Relaxed point defects in MgZr4O9 (C2/m)

Each is one defect in a periodic cell, named by the atoms that it adds and removes. Nearby atoms may have rearranged, and its site needn't be the most stable one. Unless it was free, the lattice is the bulk crystal's, which may come from another functional.

Mg in place of one O atom (Mg9O71Zr32, charge -3, atomic moments summing to 0.7 μB), loosely relaxed in r2SCAN:
112
Lattice="-0.1348 -6.8468 5.9769 0.1348 -6.8468 -5.9769 16.1431 -5.1351 -0.0255" pbc="T T T"
Zr 9.617 -10.232 -5.284
O 5.438 -8.583 -5.009
O 12.751 -10.278 -4.884
Zr 3.308 -8.558 -4.924
O 15.665 -12.109 -4.172
Zr 13.674 -11.991 -4.078
Zr 6.124 -10.269 -3.608
O 4.072 -10.246 -3.6
O 4.103 -6.88 -3.592
Zr 6.173 -6.851 -3.566
O 2.07 -8.556 -3.271
O 2.118 -5.203 -3.264
O 9.328 -10.196 -3.181
O 8.922 -6.845 -3.161
Mg 16.199 -13.69 -2.962
Mg 0.11 -5.339 -2.984
O 6.986 -11.976 -2.851
O 6.935 -8.591 -2.83
O 14.175 -13.692 -2.656
O 14.221 -10.311 -2.686
O 12.149 -11.977 -2.453
O 12.283 -8.383 -2.492
Zr 10.117 -11.946 -2.421
Zr 10.115 -8.413 -2.339
Zr 2.656 -10.27 -1.899
Zr 2.658 -6.851 -1.905
O 0.605 -3.598 -1.85
Zr 2.612 -3.468 -1.893
O 0.662 -10.258 -1.735
O 0.662 -6.86 -1.737
O 5.784 -13.698 -1.461
O 5.769 -10.272 -1.421
O 5.822 -6.85 -1.413
Zr 12.888 -13.695 -1.056
O 3.531 -11.994 -1.076
Zr 12.884 -10.267 -1.089
Zr 13.376 -6.846 -1.086
O 3.528 -5.13 -1.072
O 10.77 -13.692 -0.972
O 10.784 -10.238 -1.008
O 3.482 -8.558 -1.046
O 10.705 -6.848 -0.932
O 8.722 -15.41 -0.719
Zr 6.604 -11.97 -0.707
O 8.713 -11.975 -0.72
Zr 6.644 -8.569 -0.666
O 8.707 -8.592 -0.685
Zr 6.653 -5.127 -0.678
O 8.71 -5.105 -0.686
O 13.767 -15.416 -0.367
O 13.757 -11.974 -0.369
O 13.983 -8.713 -0.362
O 13.982 -4.982 -0.359
Mg 16.04 -8.359 -0.07
Mg 16.04 -5.345 -0.072
Mg 0.246 -9.964 0.128
Mg 0.249 -7.15 0.127
O 2.173 -13.676 0.338
O 2.168 -3.441 0.336
O 2.264 -10.323 0.364
O 2.26 -6.798 0.365
O 7.237 -13.693 0.642
Zr 9.257 -13.692 0.596
O 7.358 -10.294 0.725
Zr 9.47 -10.306 0.692
O 7.334 -6.85 0.719
Zr 9.424 -6.847 0.681
O 7.373 -3.396 0.723
O 5.313 -11.964 0.997
O 5.294 -8.563 0.994
O 12.778 -6.847 0.989
O 5.324 -5.13 0.998
Zr 3.218 -12.015 1.073
O 12.623 -10.262 1.094
Zr 3.146 -8.559 1.091
Zr 3.213 -5.107 1.068
O 15.619 -16.196 1.423
O 10.356 -15.233 1.399
O 10.355 -12.15 1.396
O 15.618 -11.166 1.403
O 10.271 -8.567 1.411
O 10.271 -5.127 1.411
Zr 13.809 -15.549 1.78
Zr 13.818 -11.836 1.776
O 15.53 -8.423 1.807
Zr 13.54 -8.547 1.9
Mg 11.723 -13.688 2.061
O 3.912 -10.262 2.413
Zr 5.965 -10.262 2.379
Zr 5.981 -6.851 2.379
O 3.923 -6.846 2.4
O 1.979 -5.074 2.713
O 9.191 -10.343 2.796
O 1.909 -8.557 2.766
O 9.137 -6.846 2.861
O 14.268 -13.693 3.005
Mg -0.025 -4.929 2.992
O 6.79 -11.948 3.15
O 6.856 -8.566 3.12
O 14.089 -10.233 3.29
Mg 0.03 -8.565 3.342
O 12.149 -12.158 3.487
O 12.017 -8.564 3.526
Zr 9.982 -12.124 3.638
Zr 9.983 -8.592 3.554
Zr 2.476 -6.807 4.079
O 0.469 -6.678 4.126
O 5.644 -10.264 4.561
Zr 12.752 -10.272 4.887
O 3.31 -8.559 4.912
O 10.653 -10.303 4.966
Zr 6.478 -8.569 5.274

Mg in place of one Zr atom (Mg9O72Zr31, charge -1, atomic moments summing to 0.8 μB), loosely relaxed in r2SCAN:
112
Lattice="-0.1348 -6.8468 5.9769 0.1348 -6.8468 -5.9769 16.1431 -5.1351 -0.0255" pbc="T T T"
Zr 9.598 -10.266 -5.302
O 5.444 -8.631 -5.058
O 12.857 -10.273 -4.941
Zr 3.365 -8.537 -4.908
O 10.472 -8.56 -4.567
O 15.699 -11.985 -4.221
Zr 13.685 -11.982 -4.082
Mg 6.12 -6.848 -3.851
O 4.026 -6.846 -3.665
O 4.046 -10.271 -3.6
Zr 6.133 -10.166 -3.571
O 2.039 -8.578 -3.296
O 2.04 -5.114 -3.295
O 9.272 -10.255 -3.13
O 9.316 -6.847 -3.141
Mg 0.082 -8.552 -2.979
Mg 0.083 -5.141 -2.98
O 6.962 -11.958 -2.873
O 6.815 -8.398 -2.76
O 6.811 -5.297 -2.759
O 14.247 -13.693 -2.722
O 14.25 -10.273 -2.724
Zr 10.144 -11.975 -2.393
O 12.245 -11.983 -2.393
Zr 10.152 -8.553 -2.396
O 12.251 -8.556 -2.396
Zr 2.662 -6.847 -1.984
Zr 2.602 -10.273 -1.926
Zr 2.603 -3.421 -1.925
O 0.574 -10.272 -1.785
O 0.621 -6.845 -1.797
O 0.575 -3.419 -1.784
O 5.786 -13.693 -1.459
O 5.81 -10.278 -1.423
O 5.611 -6.846 -1.192
Zr 12.951 -13.694 -1.094
O 3.417 -11.987 -1.073
Zr 12.961 -10.271 -1.094
O 3.412 -8.566 -1.071
Zr 12.961 -6.847 -1.094
O 3.412 -5.127 -1.07
O 10.837 -13.694 -1.001
O 10.853 -10.266 -1.004
O 10.85 -6.848 -0.993
O 8.791 -15.434 -0.741
Zr 6.68 -12.001 -0.703
O 8.791 -11.954 -0.741
Zr 6.691 -8.6 -0.684
O 8.794 -8.566 -0.726
Zr 6.691 -5.093 -0.681
O 8.793 -5.129 -0.727
O 14.049 -15.408 -0.384
O 14.053 -11.983 -0.39
O 14.051 -8.556 -0.383
O 14.052 -5.137 -0.383
Mg 0.03 -13.693 0.003
Mg 0.035 -10.273 0.012
Mg 0.061 -6.847 -0.004
Mg 0.037 -3.419 0.013
O 2.086 -13.693 0.334
O 2.098 -10.269 0.351
O 2.114 -6.846 0.369
O 2.099 -3.423 0.352
O 7.39 -13.694 0.624
Zr 9.438 -13.695 0.672
O 7.388 -10.282 0.729
Zr 9.464 -10.276 0.675
O 7.39 -6.846 0.702
Zr 9.467 -6.848 0.679
O 7.388 -3.411 0.728
O 5.309 -11.908 0.919
O 12.724 -13.693 1.031
O 12.724 -10.27 1.033
O 5.3 -8.543 0.958
O 12.719 -6.846 1.036
O 5.3 -5.149 0.96
Zr 3.23 -12.001 1.068
Zr 3.198 -8.562 1.06
Zr 3.199 -5.13 1.061
O 10.337 -11.982 1.41
O 10.337 -8.565 1.423
O 10.335 -5.13 1.423
O 15.568 -11.982 1.742
O 15.562 -15.407 1.758
O 15.561 -8.558 1.759
Zr 13.548 -15.406 1.89
Zr 13.554 -11.982 1.885
Zr 13.548 -8.557 1.893
Zr 5.998 -10.373 2.405
O 3.911 -10.267 2.376
O 3.898 -6.847 2.366
Zr 5.993 -6.846 2.373
O 1.895 -8.561 2.686
O 1.895 -5.132 2.686
O 9.137 -10.286 2.847
O 9.162 -6.847 2.842
Mg -0.063 -8.56 2.991
Mg -0.064 -5.134 2.991
O 6.826 -8.582 3.103
O 14.112 -13.692 3.249
O 14.11 -10.273 3.25
Zr 10.018 -11.988 3.58
O 12.115 -11.986 3.581
Zr 10.009 -8.566 3.584
O 12.112 -8.558 3.585
Zr 2.464 -6.847 4.048
O 0.434 -6.845 4.18
O 5.675 -10.262 4.553
Zr 12.824 -10.272 4.883
O 3.284 -8.553 4.904
O 10.719 -10.274 4.974
Zr 6.545 -8.539 5.274

Zr in place of one O atom (Mg8O71Zr33, charge +2, atomic moments summing to 0.9 μB), loosely relaxed in r2SCAN:
112
Lattice="-0.1348 -6.8468 5.9769 0.1348 -6.8468 -5.9769 16.1431 -5.1351 -0.0255" pbc="T T T"
Mg 0.242 -6.848 -5.846
Zr 9.586 -10.265 -5.32
O 5.436 -8.563 -4.993
O 12.825 -10.24 -4.888
Zr 3.34 -8.555 -4.913
O 10.453 -8.55 -4.575
Zr 13.519 -11.981 -4.218
O 15.65 -11.99 -4.076
O 4.05 -10.276 -3.591
Zr 6.159 -10.266 -3.599
O 4.036 -6.848 -3.595
Zr 6.134 -6.846 -3.599
O 2.021 -8.554 -3.264
O 2.018 -5.141 -3.265
O 9.265 -10.281 -3.174
Mg 0.197 -9.121 -3.204
Mg 0.196 -4.569 -3.202
O 9.26 -6.843 -3.145
O 7.012 -11.973 -2.852
O 7.013 -8.551 -2.865
O 14.428 -13.73 -2.569
O 14.426 -10.239 -2.579
Zr 10.102 -11.983 -2.433
O 12.255 -11.984 -2.447
Zr 10.081 -8.559 -2.426
O 12.212 -8.611 -2.427
Zr 15.308 -11.983 -1.884
Zr 2.676 -10.315 -1.893
Zr 2.679 -6.848 -1.912
Zr 2.675 -3.38 -1.894
O 0.629 -10.477 -1.818
O 0.628 -3.217 -1.817
O 5.829 -13.696 -1.436
O 5.806 -10.268 -1.445
O 5.799 -6.846 -1.44
Zr 12.796 -13.753 -1.068
O 3.458 -12.017 -1.08
Zr 12.799 -10.211 -1.068
O 3.492 -8.608 -1.109
Zr 12.903 -6.857 -1.099
O 3.487 -5.085 -1.108
O 10.769 -13.684 -1.031
O 10.772 -10.282 -1.031
O 10.833 -6.875 -1.018
O 8.762 -15.402 -0.732
Zr 6.664 -11.98 -0.701
O 8.76 -11.987 -0.737
Zr 6.674 -8.556 -0.71
O 8.764 -8.562 -0.738
Zr 6.682 -5.135 -0.708
O 8.784 -5.131 -0.731
O 13.901 -15.39 -0.38
O 13.854 -11.982 -0.388
O 13.901 -8.576 -0.379
O 13.973 -5.134 -0.343
Mg 16.112 -15.005 -0.167
Mg 16.131 -8.959 -0.157
O 2.161 -10.274 0.344
O 2.45 -6.847 0.287
O 2.156 -3.42 0.345
O 2.117 -13.694 0.396
Mg 0.593 -6.851 0.562
O 7.357 -13.692 0.71
Zr 9.418 -13.688 0.674
O 7.368 -10.285 0.698
Zr 9.424 -10.28 0.672
O 7.38 -6.843 0.681
Zr 9.451 -6.85 0.655
O 7.38 -3.415 0.692
O 12.605 -13.677 1.032
O 5.3 -11.979 0.986
O 12.602 -10.286 1.033
O 5.365 -8.581 0.988
O 5.366 -5.112 0.982
Zr 3.204 -11.986 1.063
Zr 3.3 -8.601 1.051
O 12.694 -6.877 1.091
Zr 3.301 -5.093 1.052
O 10.314 -11.984 1.411
O 10.313 -8.566 1.402
O 10.375 -5.136 1.387
O 15.487 -15.198 1.631
O 15.488 -8.765 1.633
Zr 13.472 -15.311 1.854
Zr 13.467 -11.981 1.927
O 15.447 -11.982 1.876
Zr 13.473 -8.653 1.855
O 3.913 -10.264 2.388
Zr 6.019 -10.276 2.385
O 3.98 -6.846 2.391
Zr 6.042 -6.848 2.388
O 1.887 -8.45 2.59
O 1.889 -5.243 2.591
O 9.122 -10.277 2.831
O 9.123 -6.835 2.801
Mg 16.043 -13.59 3.047
Mg 16.044 -10.373 3.046
O 6.874 -11.989 3.118
O 6.888 -8.569 3.126
O 14.028 -13.71 3.253
O 14.028 -10.254 3.253
O 12.073 -8.507 3.549
Zr 9.971 -11.982 3.568
O 12.075 -11.982 3.592
Zr 9.94 -8.557 3.552
Zr 2.478 -6.848 4.01
O 0.437 -6.847 4.27
O 5.67 -10.271 4.536
Zr 12.766 -10.261 4.877
O 3.322 -8.526 4.898
O 10.697 -10.241 4.958
Zr 6.531 -8.562 5.28

Zr in place of one O atom (Mg8O71Zr33, charge +4), loosely relaxed in r2SCAN:
112
Lattice="-0.1348 -6.8468 5.9769 0.1348 -6.8468 -5.9769 16.1431 -5.1351 -0.0255" pbc="T T T"
Mg 0.185 -6.848 -5.862
Zr 9.606 -10.266 -5.337
O 5.432 -8.583 -4.983
O 12.784 -10.177 -4.928
Zr 3.327 -8.552 -4.885
O 10.464 -8.547 -4.576
Zr 13.25 -11.982 -4.29
O 15.571 -11.989 -4.122
Zr 6.167 -10.259 -3.589
O 4.021 -10.247 -3.563
O 4.088 -6.848 -3.637
Zr 6.191 -6.846 -3.625
Mg 0.248 -9.182 -3.265
Mg 0.244 -4.509 -3.265
O 9.278 -10.305 -3.205
O 9.241 -6.847 -3.161
O 2.017 -8.438 -3.137
O 2.013 -5.255 -3.138
O 7.02 -11.969 -2.838
O 7.015 -8.533 -2.834
O 14.476 -13.775 -2.578
O 14.473 -10.193 -2.586
Zr 10.089 -11.982 -2.416
O 12.265 -11.981 -2.424
Zr 10.068 -8.562 -2.436
O 12.227 -8.611 -2.442
Zr 15.252 -11.983 -2.089
Zr 2.685 -10.319 -1.852
Zr 3.032 -6.847 -1.86
Zr 2.681 -3.376 -1.851
O 0.637 -10.452 -1.835
O 0.632 -3.241 -1.834
O 5.82 -13.698 -1.428
O 5.795 -10.265 -1.447
O 5.632 -6.845 -1.425
Zr 12.813 -13.768 -1.089
Zr 12.812 -10.199 -1.086
O 10.821 -6.883 -1.051
Zr 12.882 -6.865 -1.132
O 10.785 -13.695 -1.048
O 3.446 -12.01 -1.026
O 10.784 -10.266 -1.041
O 3.542 -8.661 -1.02
O 3.538 -5.032 -1.022
O 8.772 -15.407 -0.728
Zr 6.658 -11.975 -0.7
O 8.766 -11.985 -0.741
Zr 6.645 -8.553 -0.691
O 8.749 -8.557 -0.738
Zr 6.662 -5.136 -0.682
O 8.786 -5.134 -0.705
O 13.966 -11.983 -0.518
O 13.94 -15.399 -0.398
O 13.944 -8.568 -0.397
O 13.888 -5.136 -0.359
Mg 16.078 -15.195 -0.168
Mg 16.077 -8.768 -0.166
O 2.448 -6.846 0.295
O 2.082 -13.693 0.422
O 2.081 -10.286 0.402
O 2.078 -3.407 0.401
Mg 0.596 -6.852 0.504
Zr 9.458 -6.85 0.634
O 7.363 -13.691 0.696
Zr 9.433 -13.689 0.664
O 7.356 -10.281 0.693
Zr 9.417 -10.277 0.663
O 7.36 -6.844 0.657
O 7.385 -3.421 0.694
O 12.644 -13.647 0.99
O 5.294 -11.96 1
O 12.645 -10.316 0.993
O 5.357 -8.59 1.039
O 5.357 -5.101 1.029
Zr 3.19 -11.988 1.094
Zr 3.3 -8.605 1.126
O 12.653 -6.942 1.05
Zr 3.3 -5.087 1.124
O 10.316 -11.981 1.403
O 10.313 -8.568 1.395
O 10.537 -5.138 1.36
O 15.495 -15.132 1.625
O 15.498 -8.832 1.628
Zr 13.472 -15.288 1.841
O 15.469 -11.982 1.818
Zr 13.475 -8.676 1.842
Zr 13.472 -11.982 1.947
O 3.886 -10.291 2.419
Zr 6.031 -10.281 2.399
O 3.967 -6.844 2.418
Zr 6.049 -6.848 2.408
O 1.894 -8.452 2.648
O 1.898 -5.24 2.65
O 9.101 -10.276 2.817
O 9.13 -6.807 2.765
Mg 16.048 -13.576 3.034
Mg 16.049 -10.387 3.033
O 6.906 -8.568 3.138
O 14.034 -13.693 3.238
O 6.878 -12.011 3.157
O 14.035 -10.273 3.239
Zr 9.948 -11.982 3.55
Zr 9.926 -8.555 3.535
O 12.088 -8.507 3.531
O 12.066 -11.986 3.562
Zr 2.467 -6.847 4.053
O 0.411 -6.846 4.27
O 5.668 -10.273 4.538
Zr 12.746 -10.255 4.843
O 10.688 -10.238 4.919
O 3.308 -8.532 4.95
Zr 6.536 -8.567 5.284

Zr in place of one O atom (Mg8O71Zr33, charge +6), loosely relaxed in r2SCAN:
112
Lattice="-0.1348 -6.8468 5.9769 0.1348 -6.8468 -5.9769 16.1431 -5.1351 -0.0255" pbc="T T T"
Zr 9.56 -10.233 -5.307
O 5.34 -8.536 -5.004
Zr 3.263 -8.477 -4.892
O 13.032 -10.286 -4.744
O 15.775 -12.406 -4.242
Zr 13.704 -12.117 -4.133
Zr 6.175 -6.809 -3.691
O 4.013 -6.734 -3.695
Zr 6.104 -10.23 -3.567
O 3.894 -10.169 -3.537
Mg 0.123 -9.329 -3.383
O 9.24 -10.23 -3.195
O 9.236 -6.848 -3.182
Mg 16.186 -9.527 -3.123
O 1.836 -8.345 -2.958
O 7.021 -11.934 -2.852
O 6.913 -8.467 -2.819
O 14.472 -13.652 -2.617
Zr 10.094 -11.966 -2.454
O 12.227 -8.625 -2.48
O 1.567 -5.529 -2.484
O 12.36 -11.97 -2.388
Zr 10.064 -8.55 -2.419
O 14.764 -10.704 -2.295
Zr 0.155 -7.001 -2.174
O 0.548 -10.515 -1.836
Zr 2.561 -10.193 -1.804
Zr 2.615 -3.341 -1.79
O 0.57 -3.076 -1.812
Zr 3.396 -6.772 -1.722
O 5.805 -13.659 -1.428
O 5.8 -10.256 -1.449
O 5.497 -6.801 -1.4
Zr 12.81 -13.825 -1.339
Zr 12.844 -10.179 -1.285
O 3.403 -11.961 -1.18
O 10.764 -13.676 -1.118
O 10.801 -10.263 -1.082
Zr 12.831 -6.84 -1.063
O 3.62 -8.671 -0.989
O 10.781 -6.914 -1.007
O 3.638 -4.863 -0.967
O 8.756 -15.38 -0.689
O 8.794 -11.966 -0.735
Zr 6.708 -11.947 -0.73
Zr 6.632 -8.558 -0.67
O 8.716 -8.562 -0.741
O 8.721 -5.1 -0.703
Zr 6.614 -5.07 -0.649
O 13.82 -15.422 -0.462
O 13.925 -8.536 -0.494
O 0.119 -7.9 -0.476
O 13.989 -5.167 -0.338
Mg 15.873 -14.935 -0.237
Mg 15.95 -8.72 -0.19
Mg 0.042 -13.645 0.018
O 2.51 -6.774 0.199
O 2.062 -13.59 0.406
O 2.143 -10.289 0.367
O 1.994 -3.329 0.428
Zr 9.473 -13.665 0.645
Zr 9.436 -10.276 0.649
O 7.288 -6.828 0.632
O 7.363 -13.66 0.691
O 12.828 -13.407 0.692
O 12.8 -10.465 0.744
O 7.356 -10.259 0.698
Zr 9.396 -6.841 0.655
O 7.318 -3.377 0.706
Zr 3.267 -11.952 0.892
O 5.298 -11.905 0.929
Zr 3.29 -8.596 1.105
O 5.335 -8.61 1.083
Mg 0.833 -6.964 1.1
O 12.698 -6.909 1.105
O 5.316 -5.056 1.085
Zr 3.25 -5.015 1.126
O 10.475 -15.353 1.374
O 10.376 -11.969 1.428
O 10.333 -8.569 1.377
O 10.345 -5.12 1.397
O 15.317 -15.201 1.617
O 15.356 -8.974 1.579
Zr 13.282 -15.157 1.673
Zr 13.34 -8.769 1.747
O 15.275 -11.945 1.832
Zr 13.335 -11.958 2.079
O 3.75 -10.347 2.439
Zr 6.013 -10.248 2.412
O 1.721 -8.31 2.446
O 3.922 -6.839 2.413
Zr 6.021 -6.816 2.424
O 1.69 -5.409 2.418
O 9.081 -10.28 2.816
O 9.068 -6.822 2.771
Mg 15.869 -13.548 3.033
Mg 15.887 -10.392 3.042
O 6.901 -8.541 3.144
O 13.87 -13.714 3.186
O 6.804 -12.009 3.173
O 13.867 -10.241 3.261
Zr 9.87 -8.541 3.538
O 12.01 -8.529 3.458
Zr 9.877 -11.978 3.583
O 11.991 -11.992 3.701
Zr 2.392 -6.803 3.965
O 0.363 -6.842 4.201
O 5.657 -10.217 4.523
O 3.197 -8.485 4.918
Zr 12.705 -10.324 4.977
O 10.666 -10.213 4.997
Zr 6.528 -8.527 5.279

Zr in place of one O atom (Mg8O71Zr33, charge -2), loosely relaxed in r2SCAN:
112
Lattice="-0.1348 -6.8468 5.9769 0.1348 -6.8468 -5.9769 16.1431 -5.1351 -0.0255" pbc="T T T"
Zr 9.594 -10.252 -5.303
O 5.415 -8.572 -4.988
O 12.821 -10.348 -4.943
Zr 3.28 -8.56 -4.894
O 10.512 -8.614 -4.573
O 15.687 -12.225 -4.188
Zr 13.698 -12.05 -4.06
O 4.062 -10.262 -3.596
Zr 6.143 -10.26 -3.597
O 4.052 -6.859 -3.601
Zr 6.126 -6.852 -3.602
O 9.4 -6.847 -3.255
O 9.193 -10.346 -3.179
O 2.086 -8.561 -3.225
O 2.084 -5.161 -3.224
Mg 0.114 -5.401 -3.03
Mg 0.076 -8.555 -2.921
O 6.953 -11.979 -2.836
O 6.999 -8.548 -2.848
O 14.299 -10.33 -2.712
O 14.186 -13.693 -2.634
O 12.267 -8.669 -2.454
Zr 10.141 -11.998 -2.443
O 12.189 -11.951 -2.445
Zr 10.078 -8.663 -2.373
Zr 2.671 -10.265 -1.871
Zr 2.669 -6.854 -1.87
Zr 2.553 -3.444 -1.868
O 0.507 -3.482 -1.809
O 0.665 -10.245 -1.711
O 0.665 -6.877 -1.712
O 5.794 -13.695 -1.417
O 5.789 -10.254 -1.431
O 5.783 -6.85 -1.42
O 10.782 -13.693 -1.053
Zr 12.917 -10.248 -1.117
O 10.892 -6.847 -1.136
Zr 13.049 -6.846 -1.095
Zr 12.878 -13.695 -1.011
O 3.48 -12.001 -1.036
O 10.774 -10.301 -1.018
O 3.5 -8.559 -1.017
O 3.479 -5.115 -1.035
O 8.731 -15.404 -0.738
Zr 6.64 -11.976 -0.686
O 8.724 -11.986 -0.742
Zr 6.651 -8.552 -0.673
O 8.73 -8.527 -0.718
O 8.734 -5.169 -0.714
Zr 6.657 -5.15 -0.674
O 13.832 -15.401 -0.38
O 13.824 -11.99 -0.382
O 14.049 -8.567 -0.402
O 14.053 -5.126 -0.4
Mg 16.036 -8.999 0.05
Mg 16.045 -18.394 0.054
Mg 0.205 -9.989 0.147
Mg 0.22 -7.118 0.154
O 2.097 -13.647 0.366
O 2.24 -10.272 0.4
O 2.247 -6.844 0.4
O 2.105 -3.467 0.367
Zr 9.409 -13.694 0.562
Zr 9.478 -6.847 0.63
O 7.293 -13.695 0.715
O 7.341 -10.277 0.698
Zr 9.45 -10.288 0.675
O 7.359 -6.85 0.716
O 7.348 -3.415 0.704
O 5.303 -11.963 1.012
O 12.69 -10.195 1.033
O 5.316 -8.561 1.013
O 12.664 -6.847 1.044
O 5.316 -5.142 1.002
O 15.627 -16.549 1.137
Zr 3.207 -11.988 1.098
O 15.626 -10.809 1.109
Zr 3.222 -8.56 1.127
Zr 3.215 -5.125 1.096
O 10.374 -11.924 1.404
O 10.325 -8.556 1.369
O 10.326 -5.141 1.37
Zr 13.794 -15.625 1.741
Zr 13.805 -11.764 1.735
O 15.553 -8.299 1.784
Zr 13.567 -8.49 1.914
Zr 11.564 -13.694 2.381
O 3.923 -10.262 2.446
Zr 6.002 -10.279 2.404
O 3.918 -6.852 2.437
Zr 5.993 -6.847 2.402
O 9.056 -10.194 2.799
O 1.911 -8.561 2.778
O 9.123 -6.847 2.783
O 1.95 -5.109 2.75
Mg -0.017 -4.856 2.934
O 14.075 -13.698 3.047
O 6.865 -12 3.136
O 6.823 -8.557 3.145
Mg -0.043 -8.564 3.162
O 14.171 -10.213 3.261
O 12.135 -11.875 3.526
O 12.057 -8.59 3.531
Zr 10.006 -8.543 3.533
Zr 9.943 -11.876 3.604
Zr 2.415 -6.828 4.108
O 0.373 -6.793 4.166
O 5.678 -10.285 4.558
Zr 12.788 -10.294 4.857
O 10.646 -10.239 4.957
O 3.259 -8.558 4.956
Zr 6.511 -8.561 5.298

Zr in place of one O atom (Mg8O71Zr33, charge +3, atomic moments summing to 0.3 μB), loosely relaxed in r2SCAN:
112
Lattice="-0.1348 -6.8468 5.9769 0.1348 -6.8468 -5.9769 16.1431 -5.1351 -0.0255" pbc="T T T"
Mg 0.22 -6.848 -5.857
Zr 9.588 -10.263 -5.326
O 5.425 -8.563 -4.975
O 12.812 -10.22 -4.911
Zr 3.324 -8.551 -4.882
O 10.469 -8.546 -4.579
Zr 13.449 -11.982 -4.254
O 15.622 -11.992 -4.09
O 4.027 -10.251 -3.559
Zr 6.159 -10.261 -3.583
O 4.055 -6.847 -3.577
Zr 6.162 -6.846 -3.598
O 9.264 -10.281 -3.185
Mg 0.207 -9.208 -3.232
O 1.979 -8.476 -3.183
O 9.25 -6.845 -3.154
O 1.975 -5.217 -3.183
Mg 0.205 -4.482 -3.227
O 7.019 -11.969 -2.836
O 7.016 -8.546 -2.845
O 14.445 -13.752 -2.618
O 14.446 -10.219 -2.626
O 12.249 -11.983 -2.47
Zr 10.088 -11.983 -2.435
Zr 10.076 -8.559 -2.431
O 12.219 -8.604 -2.446
Zr 15.34 -11.984 -2.002
Zr 2.677 -10.326 -1.854
Zr 2.84 -6.847 -1.866
Zr 2.674 -3.368 -1.853
O 0.63 -10.5 -1.818
O 0.628 -3.19 -1.816
O 5.825 -13.695 -1.423
O 5.798 -10.267 -1.436
O 5.748 -6.846 -1.424
Zr 12.814 -13.755 -1.116
Zr 12.815 -10.213 -1.116
O 3.518 -8.631 -1.064
Zr 12.89 -6.862 -1.114
O 3.516 -5.062 -1.065
O 10.785 -13.687 -1.047
O 3.454 -12.016 -1.037
O 10.786 -10.278 -1.044
O 10.826 -6.878 -1.034
O 8.765 -15.4 -0.728
Zr 6.661 -11.978 -0.689
O 8.764 -11.987 -0.735
Zr 6.664 -8.556 -0.694
O 8.759 -8.564 -0.735
Zr 6.672 -5.135 -0.69
O 8.778 -5.131 -0.725
O 13.96 -11.983 -0.541
O 13.912 -15.39 -0.404
O 13.916 -8.577 -0.404
O 13.951 -5.135 -0.354
Mg 16.07 -15.035 -0.194
Mg 16.069 -8.929 -0.192
O 2.462 -6.846 0.311
O 2.099 -13.693 0.422
O 2.136 -10.281 0.381
O 2.135 -3.412 0.382
Mg 0.6 -6.849 0.518
Zr 9.45 -6.852 0.648
O 7.36 -13.691 0.711
Zr 9.428 -13.687 0.666
O 7.363 -10.288 0.704
Zr 9.425 -10.281 0.665
O 7.371 -6.844 0.68
O 7.377 -3.411 0.7
O 12.649 -13.633 0.979
O 5.287 -11.978 1.004
O 12.648 -10.33 0.98
O 5.36 -8.592 1.021
O 5.361 -5.1 1.016
Zr 3.188 -11.988 1.095
Zr 3.303 -8.608 1.097
O 12.68 -6.899 1.066
Zr 3.303 -5.084 1.096
O 10.32 -11.983 1.41
O 10.324 -8.569 1.397
O 10.4 -5.137 1.377
O 15.48 -15.137 1.613
O 15.482 -8.829 1.614
Zr 13.462 -15.289 1.827
O 15.458 -11.982 1.832
Zr 13.463 -8.675 1.829
Zr 13.467 -11.982 1.957
O 3.891 -10.288 2.42
Zr 6.02 -10.28 2.4
O 3.981 -6.845 2.418
Zr 6.05 -6.847 2.408
O 1.899 -8.451 2.627
O 1.901 -5.24 2.629
O 9.114 -10.276 2.822
O 9.117 -6.834 2.79
Mg 16.045 -13.566 3.039
Mg 16.046 -10.396 3.039
O 6.877 -11.994 3.138
O 6.892 -8.571 3.142
O 14.025 -13.699 3.241
O 14.025 -10.267 3.241
Zr 9.933 -8.558 3.545
O 12.08 -8.515 3.529
Zr 9.953 -11.982 3.561
O 12.071 -11.984 3.584
Zr 2.481 -6.847 4.035
O 0.431 -6.846 4.267
O 5.665 -10.272 4.546
Zr 12.753 -10.257 4.862
O 10.691 -10.241 4.941
O 3.317 -8.525 4.939
Zr 6.529 -8.564 5.291
